Relaxed structures from a DFT study of the aqueous equilibrium [Zn(C3H2O4)(H2O)4] + H2O ⇌ [Zn(C3H2O4)(OH)(H2O)4]⁻ + H⁺; ligand, in any protonation state: malonate

They can include metastable forms and fragments. Learned potentials proposed many of the starting structures.

A dissolved species (3 C, 10 H, 8 O and 1 Zn atoms, singlet), relaxed in B3LYP-D4 in a continuum of water:
22
pbc="F F F"
Zn -0.248 -0.038 -0.617
O 1.699 0.264 -0.112
C 2.137 0.321 1.091
O 3.351 0.306 1.375
C 1.121 0.455 2.23
C 0.013 -0.604 2.278
O -0.693 -0.792 1.225
O -0.181 -1.216 3.346
H 0.62 1.429 2.095
H 1.649 0.471 3.189
O 0.091 0.715 -2.608
O -0.901 1.999 -0.193
O -2.29 -0.441 -1.193
O 0.28 -1.987 -1.465
H 1.111 -2.326 -1.095
H -1.591 2.026 0.489
H 0.056 0.028 -3.292
H -2.398 -0.759 -2.104
H -0.379 -2.674 -1.273
H -2.718 -1.111 -0.636
H -0.548 1.39 -2.89
H -0.18 2.545 0.161

A dissolved species (3 C, 8 H, 7 O and 1 Zn atoms, singlet), relaxed in B3LYP-D4 in a continuum of water:
19
pbc="F F F"
Zn -0.39 0.533 -0.326
O -0.07 0.168 1.64
C 0.389 -0.947 2.083
O 0.483 -1.209 3.295
C 0.873 -1.982 1.061
C -0.125 -2.348 -0.04
O -0.618 -1.396 -0.753
O -0.402 -3.544 -0.233
H 1.754 -1.544 0.56
H 1.191 -2.89 1.583
O -1.949 1.811 0.164
O -0.871 0.981 -2.358
O 1.47 1.427 -0.587
H 1.866 1.796 0.22
H -1.899 2.207 1.049
H -0.438 0.386 -2.993
H 1.527 2.128 -1.258
H -0.655 1.879 -2.66
H -2.134 2.543 -0.448

A dissolved species (3 C, 6 H, 6 O and 1 Zn atoms, singlet), relaxed in B3LYP-D4 in a continuum of water:
16
pbc="F F F"
Zn 0.4 0.118 0.898
O 0.369 1.391 -0.581
C -0.091 1.054 -1.743
O 0.057 1.764 -2.746
C -0.893 -0.247 -1.859
C -0.239 -1.529 -1.331
O 0.209 -1.537 -0.117
O -0.197 -2.529 -2.06
H -1.813 -0.1 -1.265
H -1.181 -0.397 -2.904
O -0.939 0.56 2.344
O 2.061 0.064 2.039
H -0.997 -0.066 3.087
H -1.854 0.708 2.047
H 2.208 0.827 2.624
H 2.9 -0.08 1.568

A dissolved species (3 C, 12 H, 9 O and 1 Zn atoms, singlet), relaxed in B3LYP-D4 in a continuum of water:
25
pbc="F F F"
Zn 0.093 0.627 0.873
O -0.944 0.181 -0.876
C -1.315 -1.031 -1.046
O -2.106 -1.627 -0.278
C -0.73 -1.762 -2.25
C 0.665 -1.254 -2.633
O 1.558 -1.25 -1.716
O 0.874 -0.881 -3.808
H -0.676 -2.837 -2.023
H -1.422 -1.634 -3.096
O -1.547 -0.213 1.978
O 1.788 1.184 -0.339
O 0.959 -1.338 0.844
O -0.643 2.628 0.821
O 1.136 1.091 2.662
H 1.866 0.452 -0.995
H 0.564 1.277 3.425
H -1.453 2.721 0.293
H -2.215 0.45 2.215
H 1.241 -1.468 -0.111
H 1.766 -1.404 1.377
H 1.628 1.986 -0.862
H -0.852 3.015 1.687
H 1.73 1.857 2.595
H -1.963 -0.768 1.265

A dissolved species (3 C, 10 H, 8 O and 1 Zn atoms, singlet), relaxed in B3LYP-D4 in a continuum of water:
22
pbc="F F F"
Zn -0.596 0.918 0.049
O 1.001 -2.375 -1.436
C 1.621 -2.931 -0.48
O 2.283 -3.991 -0.575
C 1.571 -2.275 0.923
C 0.791 -0.991 0.878
O -0.473 -1.013 1.016
O 1.371 0.095 0.57
H 1.103 -2.992 1.612
H 2.604 -2.095 1.251
O -0.031 2.694 -0.923
O -2.677 1.075 -0.204
O -0.734 2.036 1.855
O -0.495 -0.185 -1.772
H -3.078 1.899 0.119
H 0.574 3.256 -0.409
H 0.079 -0.999 -1.65
H -0.693 1.47 2.644
H -2.969 0.985 -1.126
H 0.41 2.559 -1.779
H -0.112 0.302 -2.518
H -1.548 2.557 1.957

A dissolved species (3 C, 8 H, 7 O and 1 Zn atoms, singlet), relaxed in B3LYP-D4 in a continuum of water:
19
pbc="F F F"
Zn 0.751 0.828 0.706
O -1.929 -1.648 -0.329
C -1.841 -1.802 -1.585
O -2.579 -2.549 -2.266
C -0.749 -1.022 -2.364
C 0.065 -0.187 -1.421
O 1.073 -0.681 -0.83
O -0.341 0.975 -1.09
H -0.118 -1.754 -2.887
H -1.254 -0.391 -3.11
O 2.558 0.591 1.619
O 0.611 2.782 1.302
O -0.737 -0.261 1.585
H -0.452 -0.881 2.274
H -0.242 3.215 1.125
H 2.649 0.947 2.519
H 2.9 -0.319 1.653
H 0.818 2.969 2.233
H -1.186 -0.812 0.868

A dissolved species with 12 outer waters (3 C, 34 H, 20 O and 1 Zn atoms, singlet), relaxed in B3LYP-D4 in a continuum of water:
58
pbc="F F F"
Zn 0.311 0.719 -0.389
O 2.291 1.172 0.072
C 2.92 0.601 1.03
O 4.061 0.107 0.896
C 2.256 0.551 2.4
C 0.872 -0.091 2.487
O 0.016 0.134 1.569
O 0.605 -0.773 3.502
H 2.108 1.597 2.723
H 2.924 0.065 3.12
O 0.526 1.213 -2.456
O -0.259 2.789 -0.009
O -1.745 0.173 -0.737
O 0.926 -1.22 -1.032
H 1.887 -1.436 -1.066
H -1.24 2.857 -0.054
H -0.201 0.81 -2.978
H -1.844 -0.081 -1.689
H 0.426 -2.037 -0.791
H -2.056 -0.591 -0.188
H 0.536 2.182 -2.621
H -0.044 3.066 0.918
O -0.005 3.415 2.636
H -0.29 4.318 2.84
H -0.795 2.848 2.808
O -1.583 -0.354 -3.384
H -1.412 -1.333 -3.419
H -2.303 -0.18 -4.007
O 3.486 2.904 -1.651
H 3.124 2.199 -1.057
H 3.862 2.426 -2.405
O -2.051 -1.45 3.469
H -2.476 -0.583 3.581
H -1.08 -1.239 3.495
O -2.557 -1.9 0.837
H -3.485 -2.171 0.766
H -2.386 -1.757 1.808
O -1.048 -3.01 -3.258
H -1.767 -3.577 -3.575
H -0.967 -3.206 -2.291
O 3.651 -1.663 -1.199
H 3.95 -0.992 -0.542
H 3.95 -1.325 -2.057
O -0.697 -3.328 -0.562
H -0.379 -4.135 -0.095
H -1.397 -2.921 0.002
O -2.096 1.583 2.671
H -1.447 0.965 2.268
H -2.593 1.927 1.901
O -2.989 2.421 0.105
H -3.737 2.772 -0.401
H -2.74 1.561 -0.313
O 0.217 -5.578 0.755
H 1.113 -5.453 1.108
H 0.289 -6.358 0.182
O 0.955 3.944 -2.243
H 1.894 3.689 -2.09
H 0.519 3.735 -1.388

A dissolved species (3 C, 5 H, 6 O and 1 Zn atoms, charge -1, singlet), relaxed in B3LYP-D4 in a continuum of water:
15
pbc="F F F"
Zn 0.301 0.759 -1.135
O -0.853 -0.857 -1.222
C -1.336 -1.409 -0.164
O -2.176 -2.323 -0.206
C -0.818 -0.939 1.2
C -0.906 0.565 1.481
O -1.462 0.951 2.522
O -0.367 1.375 0.636
H 0.253 -1.206 1.242
H -1.338 -1.486 1.993
O 0.465 1.851 -2.668
O 2.178 -0.08 -0.677
H 0.874 2.698 -2.442
H 2.252 -0.419 0.231
H 2.933 0.521 -0.793

A dissolved species (3 C, 7 H, 7 O and 1 Zn atoms, charge -1, singlet), relaxed in B3LYP-D4 in a continuum of water:
18
pbc="F F F"
Zn 0.255 -0.577 1.812
O 0.086 -1.25 -0.068
C 0.509 -0.535 -1.047
O 1.552 0.161 -1.004
C -0.36 -0.498 -2.282
C -1.484 0.558 -2.179
O -2.158 0.754 -3.218
O -1.673 1.159 -1.078
H -0.845 -1.474 -2.434
H 0.242 -0.267 -3.172
O -0.121 -1.538 3.388
O 2.126 0.275 1.551
O -1.055 0.966 1.462
H 0.609 -2.136 3.603
H 2.214 1.181 1.89
H -1.249 1.041 0.474
H 2.108 0.339 0.547
H -0.756 1.842 1.753

A dissolved species (3 C, 9 H, 8 O and 1 Zn atoms, charge -1, singlet), relaxed in B3LYP-D4 in a continuum of water:
21
pbc="F F F"
Zn -1.599 -0.087 -0.36
O -0.102 0.959 0.524
C 1.029 1.172 -0.039
O 1.165 1.495 -1.244
C 2.256 0.949 0.816
C 2.656 -0.542 0.898
O 1.975 -1.402 0.262
O 3.66 -0.81 1.599
H 3.117 1.502 0.413
H 2.072 1.298 1.843
O -3.505 0.051 -0.426
O -0.35 -1.648 -0.948
O -1.17 0.872 -2.299
O -1.81 -1.191 1.586
H -1.744 1.642 -2.441
H -0.674 -2.524 -0.688
H -3.775 0.53 -1.222
H -0.988 -1.17 2.101
H 0.539 -1.535 -0.487
H -0.272 1.241 -2.058
H -2.481 -0.803 2.171

A dissolved species (3 C, 5 H, 6 O and 1 Zn atoms, charge -1, singlet), relaxed in B3LYP-D4 in a continuum of water:
15
pbc="F F F"
Zn 0.406 -0.069 -1.155
O 0.643 1.431 0.127
C 0.456 1.292 1.394
O 0.435 2.253 2.18
C 0.294 -0.128 1.949
C -0.801 -0.985 1.306
O -0.773 -1.15 0.029
O -1.655 -1.518 2.034
H 0.128 -0.078 3.03
H 1.251 -0.649 1.768
O 1.866 -0.704 -2.178
O -1 0.775 -2.463
H 1.678 -1.591 -2.518
H -1.92 0.734 -2.151
H -1.01 0.386 -3.354

A dissolved species with 12 outer waters (3 C, 29 H, 18 O and 1 Zn atoms, charge -1, singlet), relaxed in B3LYP-D4 in a continuum of water:
51
pbc="F F F"
Zn 0.439 -0.064 -0.783
O -1.31 -0.932 -1.208
C -2.113 -1.331 -0.293
O -3.28 -1.7 -0.546
C -1.617 -1.401 1.149
C -1.045 -0.106 1.721
O -1.445 0.303 2.829
O -0.135 0.498 1.051
H -0.791 -2.134 1.162
H -2.413 -1.772 1.8
O 1.182 1.344 -1.841
O 1.794 -1.535 -0.502
H 0.597 2.127 -1.828
H 2.546 -1.141 0.034
H 2.151 -1.807 -1.388
O 2.452 -0.195 3.493
H 1.828 0.551 3.681
H 3.116 -0.151 4.197
O -0.427 -2.627 -3.346
H 0.538 -2.475 -3.265
H -0.822 -2.071 -2.646
O -0.434 3.642 -1.146
H -0.004 3.565 -0.263
H -0.174 4.515 -1.476
O -5.155 -1.802 1.466
H -5.933 -1.344 1.115
H -4.494 -1.781 0.732
O 3.073 2.183 -0.191
H 3.741 2.719 -0.642
H 2.415 1.893 -0.898
O -4.028 -0.462 3.684
H -4.418 -0.915 2.904
H -3.121 -0.218 3.4
O 3.592 -0.267 0.977
H 3.499 0.637 0.595
H 3.193 -0.209 1.879
O 2.396 0.448 -3.985
H 3.271 0.863 -4.01
H 1.927 0.862 -3.196
O 2.351 -2.079 -3.064
H 2.468 -1.177 -3.472
H 3.062 -2.636 -3.415
O 0.845 3.043 1.292
H 0.427 2.15 1.257
H 1.727 2.888 0.886
O 0.625 1.826 3.939
H -0.169 1.349 3.601
H 0.833 2.452 3.217
O -4.022 -1.806 -3.208
H -4.977 -1.966 -3.192
H -3.761 -1.756 -2.258

A dissolved species with 12 outer waters (3 C, 33 H, 20 O and 1 Zn atoms, charge -1, singlet), relaxed in B3LYP-D4 in a continuum of water:
57
pbc="F F F"
Zn -1.206 -0.06 0.574
O 0.424 1.065 1.178
C 1.302 1.467 0.335
O 1.015 1.946 -0.788
C 2.75 1.289 0.741
C 3.109 -0.195 0.906
O 2.454 -1.049 0.231
O 4.047 -0.483 1.69
H 3.417 1.72 -0.02
H 2.934 1.806 1.693
O -3.12 -0.499 0.678
O -0.09 -1.314 -0.648
O -1.598 1.503 -0.879
O -0.9 -1.203 2.385
H -2.105 2.224 -0.413
H -0.29 -2.257 -0.384
H -3.534 -0.346 -0.183
H -0.056 -1.725 2.341
H 0.868 -1.171 -0.42
H -0.671 1.84 -1.004
H -1.604 -1.883 2.39
O -2.869 0.505 -3.074
H -2.443 0.949 -2.3
H -2.973 1.201 -3.741
O 2.799 1.578 -2.873
H 2.269 1.065 -3.528
H 2.187 1.73 -2.116
O 3.627 3.97 -3.897
H 3.293 3.11 -3.535
H 2.836 4.423 -4.223
O -2.948 -2.94 1.562
H -3.179 -2.038 1.169
H -3.76 -3.311 1.935
O 1.326 0.133 -4.714
H 0.582 -0.323 -4.236
H 0.891 0.731 -5.341
O -0.66 -1.153 -3.378
H -0.411 -1.217 -2.429
H -1.466 -0.587 -3.372
O 3.627 -2.455 3.569
H 3.839 -1.762 2.896
H 3.532 -1.97 4.402
O -0.638 -3.784 0.278
H -1.498 -3.615 0.726
H 0.029 -3.698 0.989
O -2.995 3.323 0.531
H -3.447 2.713 1.172
H -3.711 3.743 0.031
O -4.006 1.452 2.223
H -3.732 0.666 1.656
H -4.971 1.401 2.29
O 1.31 -2.764 2.051
H 1.758 -2.247 1.34
H 1.999 -2.805 2.752
O 1.171 0.619 3.81
H 0.564 -0.077 4.102
H 0.923 0.76 2.868

A dissolved species with 12 outer waters (3 C, 35 H, 21 O and 1 Zn atoms, charge -1, singlet), relaxed in B3LYP-D4 in a continuum of water:
60
pbc="F F F"
Zn -0.547 0.152 -0.477
O 1.128 1.435 -0.024
C 2.202 1.469 -0.714
O 2.219 1.501 -1.969
C 3.502 1.403 0.072
C 3.672 0.023 0.723
O 3.359 -0.993 0.021
O 4.131 -0.05 1.887
H 4.36 1.564 -0.597
H 3.507 2.179 0.848
O -2.178 -0.996 -0.77
O 0.836 -1.38 -1.084
O -0.349 0.95 -2.511
O -0.314 -0.517 1.584
H -0.822 1.82 -2.544
H 0.594 -2.267 -0.71
H -2.057 -1.665 -1.457
H 0.002 0.186 2.192
H 1.743 -1.213 -0.741
H 0.619 1.18 -2.505
H -1.173 -0.854 1.915
O -1.858 1.819 0.086
H -1.778 2.199 1
H -2.79 1.525 -0.021
O -2.035 -0.328 -4.271
H -2.284 -1.177 -3.876
H -1.333 0.027 -3.676
O -1.873 3.218 -2.359
H -2.648 2.755 -2.761
H -1.914 2.965 -1.412
O 3.435 1.83 3.703
H 3.775 1.164 3.05
H 3.552 1.415 4.571
O 2.909 -3.365 1.258
H 3.129 -2.481 0.86
H 2.828 -3.196 2.209
O 3.963 -0.627 -2.723
H 3.848 -0.91 -1.791
H 3.434 0.196 -2.731
O 0.484 -3.841 -0.009
H -0.234 -3.992 0.649
H 1.314 -3.754 0.517
O 0.889 1.736 2.637
H 1.749 1.796 3.114
H 1.115 1.713 1.672
O -3.905 1.609 -3.391
H -4.143 1.254 -2.503
H -3.316 0.918 -3.768
O -4.176 0.625 -0.826
H -3.475 -0.112 -0.86
H -4.944 0.257 -0.367
O -2.718 -1.829 1.62
H -2.589 -1.557 0.647
H -3.626 -1.595 1.858
O -1.598 -4.292 1.779
H -1.264 -4.412 2.681
H -2.067 -3.419 1.793
O -1.537 2.907 2.553
H -2.114 2.494 3.213
H -0.635 2.539 2.732
